Relaxed structures from a DFT study of the aqueous cleavage of the In-O bond of In(OH)2(H2O)-OIn(OH)2(H2O) (a cluster model of In2O3) by H3PO4; 3 further explicit waters

They can include metastable forms and fragments. Learned potentials proposed many of the starting structures.

The reactants' complex (17 H, 2 In, 14 O and 1 P atoms, singlet), relaxed in B3LYP-D4 in a continuum of water:
34
pbc="F F F"
O 3.582 -2.474 0.012
In 1.937 -1.275 0.114
O 0.226 -1.807 1.365
O 0.901 -2.206 -1.673
O 1.371 0.62 -0.588
In 0.201 1.939 0.708
O -0.956 3.394 2.118
O 1.849 2.106 1.963
O -1.136 0.379 1.175
O -0.323 -0.075 -2.608
P -1.82 0.09 -2.389
O -2.218 -0.582 -0.981
O -2.15 1.637 -2.224
O -2.725 -0.494 -3.425
O -0.517 3.091 -0.864
O -1.344 -3.149 -0.407
O 2.765 -0.284 1.944
H -1.824 3.654 1.765
H -0.348 -2.454 0.884
H 0.178 -2.791 -1.345
H 0.41 -1.454 -2.131
H -1.135 3.028 3
H 1.601 2.456 2.832
H -0.344 -0.962 1.412
H -1.788 0.628 1.848
H 0.803 0.482 -1.388
H -1.799 -0.167 -0.15
H 3.501 -3.062 -0.754
H -1.473 2.198 -1.692
H 0.213 3.341 -1.452
H -1.977 -3.882 -0.381
H -1.845 -2.343 -0.672
H 2.451 0.693 2.019
H 3.735 -0.272 1.965

The products' complex (17 H, 2 In, 14 O and 1 P atoms, singlet), relaxed in B3LYP-D4 in a continuum of water:
34
pbc="F F F"
O 2.191 -0.337 -0.077
In 1.025 -1.175 -1.757
O 2.413 -1.917 -3.065
O 0.794 0.978 -2.371
O -1.014 -1.375 -2.111
In -1.417 -0.435 1.599
O -3.302 -1.761 1.694
O -0.261 -2.128 1.782
O -2.155 0.097 -0.373
O 1.392 3.104 0.712
P 0.097 2.336 0.776
O 0.306 0.872 1.3
O -0.843 3.033 1.875
O -0.664 2.276 -0.554
O -2.167 0.995 2.902
O 3.037 2.018 -1.103
O 0.872 -2.935 -0.378
H -3.388 -2.263 2.523
H 2.684 -1.22 -3.682
H 0.181 1.461 -1.732
H 1.658 1.425 -2.224
H -4.133 -1.263 1.606
H -0.777 -2.854 2.165
H -1.753 -0.534 -1.083
H -1.712 0.98 -0.553
H -1.272 -2.303 -1.997
H 1.519 0.077 0.547
H 2.705 0.441 -0.416
H -1.453 2.361 2.321
H -3.136 0.979 2.918
H 3.899 2.451 -1.184
H 2.509 2.535 -0.432
H 1.745 -3.278 -0.125
H 0.42 -2.641 0.497

An intermediate (17 H, 2 In, 14 O and 1 P atoms, singlet), relaxed in B3LYP-D4 in a continuum of water:
34
pbc="F F F"
O -2.372 1.207 -1.038
In -0.245 1.878 -1.416
O -0.587 3.416 -2.706
O -0.245 2.328 0.715
O 0.295 -0.091 -1.971
In 1.122 -1.42 -0.427
O 2.62 0.021 -0.113
O 1.499 -3.175 -1.416
O 1.658 -2.295 1.63
O -0.836 -1.438 0.437
P -1.32 -0.792 1.767
O -2.498 -1.757 2.308
O -0.18 -0.763 2.77
O -2.016 0.537 1.539
O -2.36 -1.37 -1.834
O 1.698 1.231 2.107
O 1.972 2.167 -1.356
H -2.515 0.334 -1.491
H -1.543 3.545 -2.808
H 0.589 2.024 1.198
H -0.956 1.766 1.143
H 3.508 -0.366 -0.152
H 1.414 -3.029 -2.37
H 1.051 -1.78 2.239
H 2.564 -2.07 1.897
H -0.485 -0.537 -2.345
H -2.197 -2.658 2.511
H -2.414 0.959 -0.071
H -1.933 -1.554 -0.962
H -3.153 -1.925 -1.874
H 2.17 0.773 1.363
H 1.084 0.542 2.452
H 2.252 2.946 -0.848
H 2.355 1.348 -0.875

An intermediate (17 H, 2 In, 14 O and 1 P atoms, singlet), relaxed in B3LYP-D4 in a continuum of water:
34
pbc="F F F"
O 3.708 -2.312 -0.259
In 1.907 -1.407 0.071
O 0.42 -2.114 1.361
O 0.804 -2.354 -1.711
O 1.189 0.429 -0.678
In -0.239 1.505 0.534
O -1.914 2.67 1.505
O 1.38 2.169 1.683
O -0.799 0.02 2.118
O -0.427 -0.29 -2.748
P -1.769 0.353 -2.377
O -1.773 0.368 -0.691
O -1.803 1.842 -2.704
O -2.978 -0.438 -2.79
O -0.414 3.105 -0.995
O -1.973 -2.107 0.153
O 2.84 -0.017 1.631
H -2.228 3.418 0.967
H 0.738 -2.759 2.01
H 1.411 -2.699 -2.384
H 0.253 -1.639 -2.169
H -2.704 2.136 1.699
H 1.096 2.464 2.561
H -0.304 -0.855 1.95
H -0.512 0.334 2.99
H 0.734 0.252 -1.538
H -1.873 -0.577 -0.332
H 3.599 -3.01 -0.924
H -0.959 2.686 -1.767
H 0.452 3.344 -1.364
H -1.089 -2.272 0.577
H -1.993 -2.675 -0.633
H 2.913 -0.411 2.514
H 2.303 0.842 1.741

An intermediate (17 H, 2 In, 14 O and 1 P atoms, singlet), relaxed in B3LYP-D4 in a continuum of water:
34
pbc="F F F"
O 2.246 -2.141 -1.78
In 1.029 -0.381 -2.474
O 1.334 -0.663 -4.467
O 2.419 0.791 -1.248
O -0.559 -0.913 -1.204
In -0.864 0.159 0.709
O -1.25 1.858 -0.525
O -1.217 1.064 2.572
O -2.989 -0.643 0.622
O 2.491 -2.055 0.8
P 1.526 -1.197 1.579
O 0.063 -1.693 1.609
O 2.082 -1.121 3.07
O 1.399 0.263 1.029
O -3.837 1.296 -1
O 0.386 0.283 4.496
O -0.11 1.504 -2.757
H 1.862 -2.997 -2.028
H 1.943 -1.407 -4.592
H 2.111 0.626 -0.284
H 3.336 0.472 -1.301
H -1.059 2.685 -0.059
H -2.156 1.004 2.805
H -3.478 -0.009 0.021
H -3.043 -1.514 0.195
H -0.504 -1.86 -1.001
H 1.475 -0.578 3.672
H 2.333 -2.145 -0.765
H -2.922 1.673 -0.878
H -4.441 1.941 -0.601
H -0.256 0.605 3.782
H 0.776 1.086 4.873
H 0.437 2.263 -3.017
H -0.562 1.746 -1.854
